Relaxed structures from a DFT study of an adlayer of TiCp on Si-terminated C49-TiSi2(021) (axes a < c < b)

They can include metastable forms and reference structures, such as a clean host or a free molecule. Learned potentials proposed many of the starting structures, and made any amorphous part.

A slab (C15H15Si60Ti33), relaxed in rev-vdW-DF2 with the first 50 atoms held:
123
Lattice="11.7086 0 0 -1.6479 11.592 0 0 0 27.5" pbc="T T F"
Si 1.822 2.099 6
Si 10.859 4.418 6
Si 8.188 6.736 6
Si 5.517 9.055 6
Si 2.845 11.373 6
Si 8.806 2.053 6.371
Si 6.135 4.371 6.371
Si 3.464 6.689 6.371
Si 0.793 9.008 6.371
Si 9.83 11.326 6.371
Ti 7.108 0.096 7.026
Ti 4.437 2.414 7.026
Ti 1.766 4.732 7.026
Ti -0.906 7.051 7.026
Ti 8.132 9.369 7.026
Ti 11.299 2.226 7.299
Ti 8.627 4.544 7.299
Ti 5.956 6.863 7.299
Ti 3.285 9.181 7.299
Ti 0.614 11.499 7.299
Si 9.6 0.269 7.954
Si 6.929 2.587 7.954
Si 4.258 4.906 7.954
Si 1.586 7.224 7.954
Si -1.085 9.543 7.954
Si 4.876 0.222 8.325
Si 2.205 2.541 8.325
Si -0.466 4.859 8.325
Si 8.571 7.177 8.325
Si 5.9 9.496 8.325
Si 0.732 0.844 9.162
Si 9.77 3.162 9.162
Si 7.098 5.481 9.162
Si 4.427 7.799 9.162
Si 1.756 10.117 9.162
Si 7.717 0.797 9.533
Si 5.045 3.115 9.533
Si 2.374 5.434 9.533
Si -0.297 7.752 9.533
Si 8.74 10.07 9.533
Ti 3.347 1.158 10.188
Ti 0.676 3.477 10.188
Ti 9.713 5.795 10.188
Ti 7.042 8.114 10.188
Ti 4.371 10.432 10.188
Ti 10.209 0.97 10.46
Ti 7.538 3.289 10.46
Ti 4.866 5.607 10.46
Ti 2.195 7.926 10.46
Ti -0.476 10.244 10.46
Si 5.838 1.329 11.132
Si 3.173 3.642 11.117
Si 0.489 5.981 11.115
Si 9.548 8.279 11.115
Si 6.854 10.611 11.115
Si 1.147 1.312 11.51
Si 10.16 3.635 11.52
Si 7.51 5.934 11.52
Si 4.831 8.274 11.509
Si 2.161 10.582 11.521
Si 8.71 1.941 12.328
Si 6.037 4.26 12.329
Si 3.377 6.604 12.321
Si 0.705 8.906 12.337
Si 9.76 11.228 12.319
Si 1.255 4.192 12.725
Si 7.663 8.793 12.721
Si 3.966 1.842 12.761
Si 10.302 6.468 12.769
Si 4.964 11.138 12.764
Ti 11.249 2.192 13.355
Ti 8.569 4.478 13.431
Ti 5.926 6.811 13.354
Ti 3.247 9.162 13.407
Ti 0.603 11.457 13.403
Ti 6.481 2.072 13.536
Ti 3.757 4.423 13.525
Ti 1.173 6.672 13.541
Ti 10.133 9.057 13.541
Ti 7.549 11.297 13.522
Si 1.984 2.426 14.235
Si 5.821 9.261 14.247
Si 8.356 7.078 14.348
Si -0.527 4.636 14.375
Si 4.704 0.01 14.536
Si 9.935 11.444 14.65
Si 8.826 2.057 14.69
Si 6.138 4.395 14.692
Si 3.564 6.802 14.654
Si 0.801 9.017 14.695
Ti 10.624 6.872 15.423
Ti 4.146 2.355 15.466
Ti 5.482 11.422 15.469
H 2.402 4.601 16.681
H 7.465 9.332 16.731
H 1.473 2.073 16.995
C 2.972 3.747 17.036
H 9.761 0.324 17.057
C 6.789 10.122 17.051
C 2.495 2.408 17.16
C 7.129 11.483 17.216
H 4.842 9.043 17.314
C 4.335 3.76 17.413
H 4.982 4.634 17.428
H 9.792 4.725 17.432
C 10.156 5.75 17.448
H 8.266 6.947 17.377
C 9.353 6.924 17.399
C 10.222 8.053 17.423
H 9.922 9.097 17.396
C 5.408 9.971 17.359
C -0.191 6.153 17.519
C -0.15 7.568 17.506
C 7.61 0.594 17.628
C 3.574 1.596 17.603
H 0.667 5.489 17.575
H 0.75 8.177 17.556
C 4.896 11.242 17.724
H 3.515 0.53 17.806
C 4.713 2.438 17.759
H 7.577 1.656 17.854
H 3.878 11.441 18.036
H 5.69 2.141 18.116

A slab (C15H15Si60Ti33, net moment 0.7 μB), relaxed in rev-vdW-DF2 with the first 50 atoms held:
123
Lattice="11.7086 0 0 -1.6479 11.592 0 0 0 27.5" pbc="T T F"
Si 1.822 2.099 6
Si 10.859 4.418 6
Si 8.188 6.736 6
Si 5.517 9.055 6
Si 2.845 11.373 6
Si 8.806 2.053 6.371
Si 6.135 4.371 6.371
Si 3.464 6.689 6.371
Si 0.793 9.008 6.371
Si 9.83 11.326 6.371
Ti 7.108 0.096 7.026
Ti 4.437 2.414 7.026
Ti 1.766 4.732 7.026
Ti -0.906 7.051 7.026
Ti 8.132 9.369 7.026
Ti 11.299 2.226 7.299
Ti 8.627 4.544 7.299
Ti 5.956 6.863 7.299
Ti 3.285 9.181 7.299
Ti 0.614 11.499 7.299
Si 9.6 0.269 7.954
Si 6.929 2.587 7.954
Si 4.258 4.906 7.954
Si 1.586 7.224 7.954
Si -1.085 9.543 7.954
Si 4.876 0.222 8.325
Si 2.205 2.541 8.325
Si -0.466 4.859 8.325
Si 8.571 7.177 8.325
Si 5.9 9.496 8.325
Si 0.732 0.844 9.162
Si 9.77 3.162 9.162
Si 7.098 5.481 9.162
Si 4.427 7.799 9.162
Si 1.756 10.117 9.162
Si 7.717 0.797 9.533
Si 5.045 3.115 9.533
Si 2.374 5.434 9.533
Si -0.297 7.752 9.533
Si 8.74 10.07 9.533
Ti 3.347 1.158 10.188
Ti 0.676 3.477 10.188
Ti 9.713 5.795 10.188
Ti 7.042 8.114 10.188
Ti 4.371 10.432 10.188
Ti 10.209 0.97 10.46
Ti 7.538 3.289 10.46
Ti 4.866 5.607 10.46
Ti 2.195 7.926 10.46
Ti -0.476 10.244 10.46
Si 5.821 1.341 11.118
Si 3.169 3.652 11.127
Si 0.5 5.976 11.132
Si 9.544 8.282 11.145
Si 6.877 10.604 11.121
Si 1.151 1.284 11.493
Si 10.158 3.656 11.496
Si 7.501 5.949 11.525
Si 4.842 8.257 11.508
Si 2.15 10.585 11.508
Si 8.722 1.954 12.317
Si 6.032 4.262 12.333
Si 3.375 6.582 12.329
Si 0.694 8.896 12.331
Si 9.749 11.23 12.404
Si 3.913 1.847 12.749
Si 1.276 4.153 12.732
Si 4.983 11.123 12.718
Si 10.324 6.441 12.822
Si 7.642 8.799 12.761
Ti 11.273 2.182 13.228
Ti 3.258 9.143 13.325
Ti 8.569 4.495 13.376
Ti 5.919 6.807 13.397
Ti 0.573 11.46 13.396
Ti 6.498 2.019 13.516
Ti 3.754 4.407 13.563
Ti 1.132 6.682 13.596
Ti 10.199 9.001 13.581
Ti 7.452 11.37 13.555
Si 8.504 6.952 14.348
Si 5.66 9.403 14.349
Si 3.157 11.568 14.292
Si -0.473 4.686 14.369
Si 1.912 2.464 14.455
Si 8.794 2.161 14.691
Si 6.139 4.36 14.69
Si 3.552 6.808 14.658
Si 0.905 9.105 14.66
Si 9.82 11.458 14.817
Ti 4.291 2.151 15.392
Ti 7.903 9.127 15.426
Ti 10.978 2.455 15.881
H 6.752 1.746 17.165
H 10.017 5.043 17.229
H 3.332 11.311 17.167
C 4.742 0.776 17.262
C 5.678 1.846 17.288
H 7.416 6.723 17.271
H 2.517 0.754 17.411
C 3.442 1.324 17.427
C 7.623 7.788 17.353
H 9.867 7.867 17.438
H 5.574 8.689 17.354
C 6.652 8.824 17.388
C 4.952 3.054 17.492
C 10.38 4.062 17.528
C 8.912 8.387 17.454
C 7.341 10.068 17.502
H 6.874 11.05 17.528
C 3.575 2.733 17.574
H 5.374 4.053 17.574
H 0.873 4.383 17.646
C 8.734 9.788 17.552
H 9.536 10.52 17.62
H 8.496 2.875 17.702
C 9.58 2.91 17.75
H 2.77 3.448 17.702
C 0.028 3.709 17.756
C 10.446 1.841 18.111
C 0.068 2.338 18.12
H 10.142 0.832 18.372
H 0.955 1.769 18.381

A slab (C15H15Si60Ti33, net moment 0.7 μB), relaxed in rev-vdW-DF2 with the first 50 atoms held:
123
Lattice="11.7086 0 0 -1.6479 11.592 0 0 0 27.5" pbc="T T F"
Si 1.822 2.099 6
Si 10.859 4.418 6
Si 8.188 6.736 6
Si 5.517 9.055 6
Si 2.845 11.373 6
Si 8.806 2.053 6.371
Si 6.135 4.371 6.371
Si 3.464 6.689 6.371
Si 0.793 9.008 6.371
Si 9.83 11.326 6.371
Ti 7.108 0.096 7.026
Ti 4.437 2.414 7.026
Ti 1.766 4.732 7.026
Ti -0.906 7.051 7.026
Ti 8.132 9.369 7.026
Ti 11.299 2.226 7.299
Ti 8.627 4.544 7.299
Ti 5.956 6.863 7.299
Ti 3.285 9.181 7.299
Ti 0.614 11.499 7.299
Si 9.6 0.269 7.954
Si 6.929 2.587 7.954
Si 4.258 4.906 7.954
Si 1.586 7.224 7.954
Si -1.085 9.543 7.954
Si 4.876 0.222 8.325
Si 2.205 2.541 8.325
Si -0.466 4.859 8.325
Si 8.571 7.177 8.325
Si 5.9 9.496 8.325
Si 0.732 0.844 9.162
Si 9.77 3.162 9.162
Si 7.098 5.481 9.162
Si 4.427 7.799 9.162
Si 1.756 10.117 9.162
Si 7.717 0.797 9.533
Si 5.045 3.115 9.533
Si 2.374 5.434 9.533
Si -0.297 7.752 9.533
Si 8.74 10.07 9.533
Ti 3.347 1.158 10.188
Ti 0.676 3.477 10.188
Ti 9.713 5.795 10.188
Ti 7.042 8.114 10.188
Ti 4.371 10.432 10.188
Ti 10.209 0.97 10.46
Ti 7.538 3.289 10.46
Ti 4.866 5.607 10.46
Ti 2.195 7.926 10.46
Ti -0.476 10.244 10.46
Si 5.85 1.326 11.145
Si 3.181 3.65 11.122
Si 0.479 5.977 11.118
Si 9.534 8.288 11.128
Si 6.867 10.613 11.133
Si 1.147 1.303 11.508
Si 10.164 3.629 11.509
Si 7.518 5.921 11.493
Si 4.816 8.292 11.496
Si 2.159 10.585 11.525
Si 8.708 1.941 12.332
Si 3.38 6.59 12.313
Si 0.688 8.898 12.327
Si 9.741 11.222 12.329
Si 6.056 4.275 12.405
Si 1.286 4.168 12.723
Si 7.637 8.791 12.736
Si 3.947 1.845 12.76
Si 10.28 6.481 12.751
Si 4.985 11.073 12.825
Ti 5.931 6.817 13.227
Ti 11.272 2.191 13.328
Ti 8.588 4.504 13.396
Ti 3.226 9.13 13.376
Ti 0.577 11.444 13.397
Ti 1.156 6.658 13.514
Ti 6.505 2.044 13.581
Ti 3.759 4.414 13.554
Ti 10.118 9.047 13.561
Ti 7.499 11.32 13.597
Si -0.536 4.619 14.306
Si 3.161 11.586 14.339
Si 1.968 2.449 14.353
Si 5.892 9.318 14.385
Si 8.275 7.096 14.451
Si 8.919 2.15 14.661
Si 3.449 6.794 14.683
Si 0.795 8.997 14.68
Si 9.918 11.447 14.658
Si 6.125 4.5 14.82
Ti 4.215 2.163 15.426
Ti 10.656 6.813 15.385
Ti 5.621 7.068 15.888
H 1.359 6.208 17.177
H 11.055 4.407 17.251
C -0.757 5.488 17.307
C 0.304 6.435 17.299
H 3.626 8.926 17.332
H 1.549 11.498 17.255
H 5.855 0.386 17.365
C 3.668 0.882 17.356
C 5.067 1.134 17.412
C 2.991 2.128 17.433
H 1.914 2.269 17.439
C 9.729 6.199 17.444
C 5.257 2.533 17.511
C 3.973 3.155 17.52
H 8.741 5.746 17.461
C 10.037 7.589 17.531
C -0.265 7.727 17.454
H 0.28 8.668 17.503
H 6.22 3.038 17.553
H 3.776 4.22 17.576
C 4.438 8.254 17.6
H 9.33 8.411 17.609
H 6.234 9.591 17.56
C 5.809 8.601 17.709
H 3.38 6.31 17.895
C 4.314 6.864 17.871
C 6.532 7.424 18.035
C 5.608 6.346 18.139
H 7.595 7.367 18.232
H 5.846 5.323 18.418

A slab (C20H20Si60Ti34, net moment 1.4 μB), relaxed in rev-vdW-DF2 with the first 50 atoms held:
134
Lattice="11.7086 0 0 -1.6479 11.592 0 0 0 27.5" pbc="T T F"
Si 1.822 2.099 6
Si 10.859 4.418 6
Si 8.188 6.736 6
Si 5.517 9.055 6
Si 2.845 11.373 6
Si 8.806 2.053 6.371
Si 6.135 4.371 6.371
Si 3.464 6.689 6.371
Si 0.793 9.008 6.371
Si 9.83 11.326 6.371
Ti 7.108 0.096 7.026
Ti 4.437 2.414 7.026
Ti 1.766 4.732 7.026
Ti -0.906 7.051 7.026
Ti 8.132 9.369 7.026
Ti 11.299 2.226 7.299
Ti 8.627 4.544 7.299
Ti 5.956 6.863 7.299
Ti 3.285 9.181 7.299
Ti 0.614 11.499 7.299
Si 9.6 0.269 7.954
Si 6.929 2.587 7.954
Si 4.258 4.906 7.954
Si 1.586 7.224 7.954
Si -1.085 9.543 7.954
Si 4.876 0.222 8.325
Si 2.205 2.541 8.325
Si -0.466 4.859 8.325
Si 8.571 7.177 8.325
Si 5.9 9.496 8.325
Si 0.732 0.844 9.162
Si 9.77 3.162 9.162
Si 7.098 5.481 9.162
Si 4.427 7.799 9.162
Si 1.756 10.117 9.162
Si 7.717 0.797 9.533
Si 5.045 3.115 9.533
Si 2.374 5.434 9.533
Si -0.297 7.752 9.533
Si 8.74 10.07 9.533
Ti 3.347 1.158 10.188
Ti 0.676 3.477 10.188
Ti 9.713 5.795 10.188
Ti 7.042 8.114 10.188
Ti 4.371 10.432 10.188
Ti 10.209 0.97 10.46
Ti 7.538 3.289 10.46
Ti 4.866 5.607 10.46
Ti 2.195 7.926 10.46
Ti -0.476 10.244 10.46
Si 5.838 1.327 11.145
Si 3.173 3.652 11.138
Si 0.481 5.971 11.136
Si 9.541 8.278 11.133
Si 6.871 10.617 11.13
Si 1.16 1.295 11.495
Si 10.147 3.644 11.497
Si 7.518 5.923 11.492
Si 4.819 8.291 11.492
Si 2.161 10.581 11.519
Si 8.716 1.949 12.336
Si 3.384 6.585 12.315
Si 0.687 8.888 12.308
Si 9.748 11.239 12.343
Si 6.051 4.277 12.395
Si 7.642 8.8 12.733
Si 3.921 1.843 12.767
Si 1.276 4.164 12.756
Si 10.284 6.459 12.787
Si 4.994 11.071 12.812
Ti 11.285 2.217 13.248
Ti 5.938 6.827 13.227
Ti 8.587 4.519 13.409
Ti 3.236 9.13 13.369
Ti 0.589 11.445 13.39
Ti 1.17 6.664 13.531
Ti 10.131 9.061 13.544
Ti 6.5 2.048 13.558
Ti 3.76 4.41 13.57
Ti 7.495 11.32 13.587
Si 3.166 11.588 14.305
Si -0.52 4.603 14.438
Si 8.3 7.119 14.441
Si 5.903 9.323 14.396
Si 1.93 2.443 14.46
Si 8.826 2.138 14.706
Si 3.478 6.794 14.679
Si 0.815 9.006 14.653
Si 9.916 11.391 14.717
Si 6.127 4.491 14.812
Ti 4.286 2.154 15.424
Ti 10.703 6.952 15.402
Ti 10.989 1.927 15.945
Ti 5.662 7.01 15.891
H 6.22 0.397 17.133
C 5.416 1.113 17.288
H 1.42 7.225 17.305
C -0.533 8.327 17.332
H 3.645 8.836 17.341
H -0.236 9.37 17.261
H 1.948 11.397 17.281
C 4.03 0.8 17.363
C 5.558 2.515 17.41
H 6.496 3.064 17.376
C 0.337 7.197 17.363
C 9.845 7.861 17.429
H 8.96 8.488 17.384
C 3.318 2.015 17.541
H -0.097 5.018 17.547
C -0.466 6.036 17.498
C 9.88 6.441 17.533
H 8.406 1.408 17.593
H 2.246 2.12 17.627
C 4.256 3.08 17.56
H 9.016 5.782 17.586
C 4.449 8.154 17.61
H 6.24 9.492 17.644
H 8.571 11.004 17.56
C 10.428 0.462 17.746
C 9.476 1.515 17.746
H 4.016 4.131 17.665
H 3.385 6.197 17.816
C 4.317 6.757 17.844
C 5.817 8.496 17.76
C -0.005 1.019 18.029
C 10.165 2.727 18.023
H 0.923 0.46 18.111
H 9.71 3.71 18.1
C 5.604 6.234 18.132
C 6.531 7.311 18.077
C -0.169 2.42 18.206
H 7.586 7.243 18.311
H 5.842 5.208 18.397
H 0.612 3.132 18.465

A slab (C20H20Si60Ti34, net moment 1.4 μB), relaxed in rev-vdW-DF2 with the first 50 atoms held:
134
Lattice="11.7086 0 0 -1.6479 11.592 0 0 0 27.5" pbc="T T F"
Si 1.822 2.099 6
Si 10.859 4.418 6
Si 8.188 6.736 6
Si 5.517 9.055 6
Si 2.845 11.373 6
Si 8.806 2.053 6.371
Si 6.135 4.371 6.371
Si 3.464 6.689 6.371
Si 0.793 9.008 6.371
Si 9.83 11.326 6.371
Ti 7.108 0.096 7.026
Ti 4.437 2.414 7.026
Ti 1.766 4.732 7.026
Ti -0.906 7.051 7.026
Ti 8.132 9.369 7.026
Ti 11.299 2.226 7.299
Ti 8.627 4.544 7.299
Ti 5.956 6.863 7.299
Ti 3.285 9.181 7.299
Ti 0.614 11.499 7.299
Si 9.6 0.269 7.954
Si 6.929 2.587 7.954
Si 4.258 4.906 7.954
Si 1.586 7.224 7.954
Si -1.085 9.543 7.954
Si 4.876 0.222 8.325
Si 2.205 2.541 8.325
Si -0.466 4.859 8.325
Si 8.571 7.177 8.325
Si 5.9 9.496 8.325
Si 0.732 0.844 9.162
Si 9.77 3.162 9.162
Si 7.098 5.481 9.162
Si 4.427 7.799 9.162
Si 1.756 10.117 9.162
Si 7.717 0.797 9.533
Si 5.045 3.115 9.533
Si 2.374 5.434 9.533
Si -0.297 7.752 9.533
Si 8.74 10.07 9.533
Ti 3.347 1.158 10.188
Ti 0.676 3.477 10.188
Ti 9.713 5.795 10.188
Ti 7.042 8.114 10.188
Ti 4.371 10.432 10.188
Ti 10.209 0.97 10.46
Ti 7.538 3.289 10.46
Ti 4.866 5.607 10.46
Ti 2.195 7.926 10.46
Ti -0.476 10.244 10.46
Si 5.837 1.326 11.143
Si 3.173 3.652 11.138
Si 0.481 5.971 11.137
Si 9.541 8.278 11.135
Si 6.872 10.617 11.129
Si 1.159 1.296 11.494
Si 10.147 3.645 11.497
Si 7.519 5.922 11.492
Si 4.819 8.29 11.491
Si 2.16 10.58 11.519
Si 8.716 1.95 12.336
Si 3.385 6.584 12.315
Si 0.685 8.887 12.306
Si 9.748 11.242 12.346
Si 6.052 4.276 12.394
Si 7.641 8.801 12.735
Si 3.92 1.844 12.764
Si 1.276 4.165 12.759
Si 10.285 6.459 12.791
Si 4.996 11.068 12.809
Ti 11.285 2.219 13.248
Ti 5.938 6.828 13.226
Ti 8.587 4.519 13.413
Ti 3.237 9.127 13.366
Ti 0.588 11.445 13.388
Ti 1.172 6.666 13.532
Ti 10.131 9.066 13.548
Ti 6.498 2.044 13.554
Ti 3.761 4.407 13.571
Ti 7.494 11.321 13.589
Si 3.165 11.582 14.295
Si -0.517 4.609 14.447
Si 8.302 7.119 14.44
Si 5.903 9.319 14.4
Si 1.931 2.441 14.464
Si 8.818 2.137 14.707
Si 3.481 6.791 14.677
Si 0.817 9.009 14.65
Si 9.915 11.406 14.72
Si 6.128 4.477 14.814
Ti 4.289 2.138 15.422
Ti 10.708 6.97 15.407
Ti 10.983 1.958 15.941
Ti 5.671 6.97 15.89
H 6.371 0.515 17.084
H -0.347 9.443 17.23
H 2.159 11.283 17.224
C 4.154 0.718 17.323
C 5.507 1.153 17.261
H 1.413 7.384 17.312
C -0.594 8.388 17.318
H 3.724 8.864 17.338
C 5.523 2.557 17.425
H 6.411 3.186 17.406
C 0.331 7.303 17.365
C 9.81 7.858 17.424
H 8.893 8.438 17.377
C 3.337 1.859 17.53
C -0.411 6.105 17.514
C 9.916 6.444 17.545
H 8.392 1.638 17.635
H 2.261 1.86 17.615
C 4.179 3.004 17.584
H 0.009 5.107 17.574
H 9.084 5.745 17.602
C 4.491 8.143 17.61
H 8.399 11.098 17.558
C 10.337 0.537 17.749
H 3.847 4.028 17.719
H 6.339 9.398 17.68
C 9.47 1.659 17.763
H 3.339 6.231 17.777
C 4.293 6.751 17.824
C 5.871 8.421 17.78
C -0.053 0.992 18.014
C 10.255 2.813 18.029
H 0.828 0.36 18.085
H 9.878 3.827 18.12
C 5.552 6.168 18.121
C 6.527 7.202 18.092
C -0.104 2.402 18.191
H 7.576 7.082 18.335
H 0.734 3.053 18.432
H 5.738 5.13 18.38

A slab (C20H20Si60Ti34, net moment 0.1 μB), relaxed in rev-vdW-DF2 with the first 50 atoms held:
134
Lattice="11.7086 0 0 -1.6479 11.592 0 0 0 27.5" pbc="T T F"
Si 1.822 2.099 6
Si 10.859 4.418 6
Si 8.188 6.736 6
Si 5.517 9.055 6
Si 2.845 11.373 6
Si 8.806 2.053 6.371
Si 6.135 4.371 6.371
Si 3.464 6.689 6.371
Si 0.793 9.008 6.371
Si 9.83 11.326 6.371
Ti 7.108 0.096 7.026
Ti 4.437 2.414 7.026
Ti 1.766 4.732 7.026
Ti -0.906 7.051 7.026
Ti 8.132 9.369 7.026
Ti 11.299 2.226 7.299
Ti 8.627 4.544 7.299
Ti 5.956 6.863 7.299
Ti 3.285 9.181 7.299
Ti 0.614 11.499 7.299
Si 9.6 0.269 7.954
Si 6.929 2.587 7.954
Si 4.258 4.906 7.954
Si 1.586 7.224 7.954
Si -1.085 9.543 7.954
Si 4.876 0.222 8.325
Si 2.205 2.541 8.325
Si -0.466 4.859 8.325
Si 8.571 7.177 8.325
Si 5.9 9.496 8.325
Si 0.732 0.844 9.162
Si 9.77 3.162 9.162
Si 7.098 5.481 9.162
Si 4.427 7.799 9.162
Si 1.756 10.117 9.162
Si 7.717 0.797 9.533
Si 5.045 3.115 9.533
Si 2.374 5.434 9.533
Si -0.297 7.752 9.533
Si 8.74 10.07 9.533
Ti 3.347 1.158 10.188
Ti 0.676 3.477 10.188
Ti 9.713 5.795 10.188
Ti 7.042 8.114 10.188
Ti 4.371 10.432 10.188
Ti 10.209 0.97 10.46
Ti 7.538 3.289 10.46
Ti 4.866 5.607 10.46
Ti 2.195 7.926 10.46
Ti -0.476 10.244 10.46
Si 5.844 1.334 11.138
Si 3.152 3.653 11.137
Si 0.504 5.96 11.135
Si 9.543 8.298 11.129
Si 6.861 10.6 11.144
Si 1.11 1.327 11.497
Si 10.19 3.603 11.492
Si 7.49 5.971 11.491
Si 4.832 8.262 11.519
Si 2.183 10.569 11.494
Si 6.056 4.265 12.315
Si 3.357 6.569 12.307
Si 0.71 8.923 12.346
Si 9.739 11.223 12.335
Si 8.724 1.958 12.394
Si 10.312 6.482 12.734
Si 3.946 1.847 12.758
Si 1.248 4.14 12.791
Si 7.666 8.75 12.809
Si 4.944 11.117 12.764
Ti 8.61 4.51 13.226
Ti 0.599 11.491 13.248
Ti 11.258 2.201 13.413
Ti 5.907 6.809 13.366
Ti 3.26 9.126 13.388
Ti 3.843 4.347 13.532
Ti 1.093 6.747 13.547
Ti 6.432 2.089 13.57
Ti 10.165 9.003 13.588
Ti 7.521 11.319 13.554
Si 5.836 9.264 14.299
Si 2.154 2.289 14.446
Si 10.972 4.802 14.441
Si 8.576 7.001 14.398
Si 4.601 0.123 14.46
Si 6.153 4.472 14.678
Si 3.486 6.689 14.652
Si 0.877 9.086 14.719
Si 9.841 11.412 14.707
Si 8.798 2.16 14.815
Ti 1.669 4.648 15.406
Ti 5.308 11.416 15.421
Ti 8.343 4.657 15.891
Ti 0.294 11.229 15.943
H 7.347 9.767 17.11
H 2.333 7.112 17.238
H 4.766 8.993 17.235
H 4.081 5.044 17.314
C 2.08 6.058 17.323
H 6.405 6.565 17.333
C 5.132 10.013 17.331
C 6.494 10.423 17.276
C 8.184 0.236 17.427
H 9.084 0.847 17.41
C 2.999 4.968 17.367
C 0.772 5.534 17.424
H -0.141 6.12 17.377
C 2.25 3.773 17.511
C 0.871 4.119 17.54
H -0.616 8.759 17.548
C 4.337 11.172 17.524
C 6.847 0.709 17.573
H 2.665 2.772 17.569
H 0.035 3.424 17.592
C 7.17 5.841 17.608
H 9.405 10.864 17.617
H 3.259 11.197 17.6
H 6.534 1.74 17.697
H 9.022 7.089 17.673
C -0.343 9.793 17.743
H 6.01 3.935 17.782
C 6.966 4.451 17.826
C 8.551 6.115 17.777
C -1.227 10.902 17.755
C 1.185 0.476 18.03
C 0.967 10.268 18.02
H 0.793 1.483 18.12
C 8.223 3.863 18.124
C 9.202 4.893 18.091
H 1.858 9.651 18.095
C 2.54 0.085 18.201
H 10.25 4.769 18.334
H 8.405 2.826 18.386
H 3.365 0.748 18.452

A slab (C20H20Si60Ti34, net moment 1.4 μB), relaxed in rev-vdW-DF2 with the first 50 atoms held:
134
Lattice="11.7086 0 0 -1.6479 11.592 0 0 0 27.5" pbc="T T F"
Si 1.822 2.099 6
Si 10.859 4.418 6
Si 8.188 6.736 6
Si 5.517 9.055 6
Si 2.845 11.373 6
Si 8.806 2.053 6.371
Si 6.135 4.371 6.371
Si 3.464 6.689 6.371
Si 0.793 9.008 6.371
Si 9.83 11.326 6.371
Ti 7.108 0.096 7.026
Ti 4.437 2.414 7.026
Ti 1.766 4.732 7.026
Ti -0.906 7.051 7.026
Ti 8.132 9.369 7.026
Ti 11.299 2.226 7.299
Ti 8.627 4.544 7.299
Ti 5.956 6.863 7.299
Ti 3.285 9.181 7.299
Ti 0.614 11.499 7.299
Si 9.6 0.269 7.954
Si 6.929 2.587 7.954
Si 4.258 4.906 7.954
Si 1.586 7.224 7.954
Si -1.085 9.543 7.954
Si 4.876 0.222 8.325
Si 2.205 2.541 8.325
Si -0.466 4.859 8.325
Si 8.571 7.177 8.325
Si 5.9 9.496 8.325
Si 0.732 0.844 9.162
Si 9.77 3.162 9.162
Si 7.098 5.481 9.162
Si 4.427 7.799 9.162
Si 1.756 10.117 9.162
Si 7.717 0.797 9.533
Si 5.045 3.115 9.533
Si 2.374 5.434 9.533
Si -0.297 7.752 9.533
Si 8.74 10.07 9.533
Ti 3.347 1.158 10.188
Ti 0.676 3.477 10.188
Ti 9.713 5.795 10.188
Ti 7.042 8.114 10.188
Ti 4.371 10.432 10.188
Ti 10.209 0.97 10.46
Ti 7.538 3.289 10.46
Ti 4.866 5.607 10.46
Ti 2.195 7.926 10.46
Ti -0.476 10.244 10.46
Si 5.837 1.327 11.144
Si 3.173 3.652 11.138
Si 0.481 5.971 11.136
Si 9.541 8.278 11.134
Si 6.872 10.617 11.13
Si 1.16 1.295 11.495
Si 10.147 3.644 11.497
Si 7.518 5.922 11.492
Si 4.819 8.29 11.492
Si 2.161 10.58 11.519
Si 8.716 1.949 12.336
Si 3.384 6.585 12.315
Si 0.686 8.887 12.307
Si 9.748 11.24 12.344
Si 6.051 4.276 12.394
Si 7.642 8.8 12.734
Si 3.92 1.843 12.766
Si 1.276 4.164 12.758
Si 10.284 6.458 12.788
Si 4.995 11.069 12.811
Ti 11.285 2.217 13.249
Ti 5.939 6.827 13.227
Ti 8.587 4.519 13.41
Ti 3.236 9.129 13.368
Ti 0.589 11.444 13.389
Ti 1.17 6.664 13.53
Ti 10.131 9.062 13.545
Ti 6.499 2.046 13.556
Ti 3.761 4.408 13.571
Ti 7.495 11.32 13.588
Si 3.165 11.585 14.299
Si -0.52 4.604 14.44
Si 8.301 7.119 14.441
Si 5.902 9.321 14.398
Si 1.931 2.442 14.463
Si 8.824 2.137 14.707
Si 3.477 6.793 14.678
Si 0.816 9.006 14.652
Si 9.916 11.394 14.718
Si 6.127 4.487 14.812
Ti 4.289 2.146 15.425
Ti 10.705 6.954 15.403
Ti 10.987 1.934 15.944
Ti 5.662 6.997 15.89
H 6.282 0.42 17.099
C 4.082 0.758 17.345
C 5.458 1.111 17.27
H 1.425 7.239 17.304
C -0.533 8.333 17.331
H -0.239 9.378 17.257
H 2.028 11.344 17.255
C 5.56 2.514 17.412
H 6.483 3.09 17.381
C 0.341 7.207 17.363
C 9.847 7.863 17.43
H 8.959 8.486 17.386
H 3.632 8.802 17.35
C 3.336 1.948 17.543
C -0.457 6.043 17.5
C 9.887 6.444 17.535
H 8.401 1.481 17.611
H 2.262 2.017 17.635
C 4.245 3.041 17.575
H -0.083 5.027 17.55
H 9.026 5.781 17.59
C 4.44 8.123 17.615
H 8.514 11.028 17.557
C 10.398 0.48 17.746
H 3.976 4.083 17.7
H 6.223 9.472 17.657
C 9.474 1.557 17.753
H 3.389 6.159 17.806
C 4.317 6.725 17.84
C 5.806 8.474 17.766
C -0.019 1.004 18.022
C 10.195 2.75 18.028
H 0.895 0.42 18.098
H 9.765 3.744 18.111
C 5.608 6.208 18.126
C 6.528 7.291 18.077
C -0.145 2.409 18.201
H 7.583 7.227 18.31
H 5.851 5.182 18.386
H 0.656 3.1 18.453
